Relaxed structures from a DFT study of gaseous Ir(thd); name: (2,2,6,6-tetramethyl-3,5-heptanedionato)iridium

They can include metastable forms and fragments. An ion may have rearranged or come apart. Learned potentials proposed many of the starting structures.

The neutral form of Ir(thd) (11 C, 19 H, 1 Ir and 2 O atoms, singlet), relaxed in ωB97X-D3(BJ):
33
pbc="F F F"
Ir 0.136 3.124 -0.947
C 1.712 -1.99 -0.966
C 1.973 -0.589 -1.534
C 1.822 -0.631 -3.067
C 3.403 -0.153 -1.162
C 1.003 0.471 -0.992
O 1.217 1.64 -1.483
C 0.002 0.161 -0.054
C -0.945 1.018 0.534
C -1.978 0.519 1.554
C -1.863 -0.984 1.839
C -1.76 1.298 2.865
C -3.381 0.82 0.993
O -1.049 2.277 0.293
H 0.703 -2.352 -1.217
H 1.832 -2.017 0.128
H 2.437 -2.696 -1.399
H 2.032 0.353 -3.511
H 0.8 -0.927 -3.353
H 2.525 -1.364 -3.492
H 3.527 -0.103 -0.069
H 3.634 0.837 -1.58
H 4.131 -0.879 -1.559
H -0.045 -0.875 0.258
H -2.631 -1.271 2.574
H -0.882 -1.247 2.262
H -2.028 -1.586 0.932
H -0.755 1.107 3.274
H -2.503 0.984 3.615
H -1.864 2.381 2.702
H -3.55 0.283 0.047
H -3.508 1.896 0.806
H -4.149 0.497 1.714

The cation of Ir(thd) (11 C, 19 H, 1 Ir and 2 O atoms, charge +1, doublet), relaxed in ωB97X-D3(BJ):
33
pbc="F F F"
Ir 0.138 3.128 -0.942
C 1.706 -1.992 -0.972
C 1.973 -0.59 -1.534
C 1.818 -0.612 -3.069
C 3.4 -0.143 -1.149
C 1.001 0.452 -0.983
O 1.208 1.639 -1.474
C 0.004 0.146 -0.047
C -0.942 0.997 0.541
C -1.978 0.515 1.555
C -1.861 -0.988 1.838
C -1.755 1.304 2.862
C -3.375 0.823 0.977
O -1.04 2.27 0.292
H 0.7 -2.356 -1.231
H 1.833 -2.031 0.121
H 2.432 -2.691 -1.411
H 2.056 0.364 -3.515
H 0.795 -0.896 -3.363
H 2.51 -1.358 -3.488
H 3.52 -0.089 -0.056
H 3.648 0.836 -1.582
H 4.121 -0.88 -1.533
H -0.042 -0.891 0.265
H -2.632 -1.269 2.57
H -0.885 -1.253 2.271
H -2.03 -1.594 0.934
H -0.749 1.122 3.272
H -2.49 0.973 3.61
H -1.885 2.385 2.71
H -3.54 0.295 0.025
H -3.517 1.901 0.814
H -4.141 0.482 1.69

The anion of Ir(thd) (11 C, 19 H, 1 Ir and 2 O atoms, charge -1, doublet), relaxed in ωB97X-D3(BJ):
33
pbc="F F F"
Ir -0.367 2.974 -1.836
C 3.337 0.179 -1.27
C 1.99 -0.547 -1.444
C 1.971 -1.782 -0.535
C 1.839 -1.003 -2.907
C 0.865 0.477 -1.151
O 0.923 1.48 -1.939
C -0.064 0.247 -0.123
C -1.16 1.05 0.308
C -2.008 0.504 1.492
C -3.133 1.495 1.816
C -2.632 -0.85 1.108
C -1.12 0.334 2.738
O -1.515 2.154 -0.171
H 3.468 0.512 -0.227
H 3.377 1.068 -1.916
H 4.175 -0.492 -1.529
H 1.03 -2.347 -0.635
H 2.098 -1.51 0.525
H 2.8 -2.455 -0.811
H 1.852 -0.134 -3.581
H 0.881 -1.53 -3.053
H 2.659 -1.688 -3.186
H 0.069 -0.679 0.431
H -3.74 1.114 2.656
H -3.787 1.648 0.944
H -2.725 2.479 2.088
H -3.24 -0.751 0.194
H -3.286 -1.217 1.919
H -1.864 -1.615 0.917
H -0.635 1.288 3
H -0.326 -0.411 2.576
H -1.727 0.006 3.601
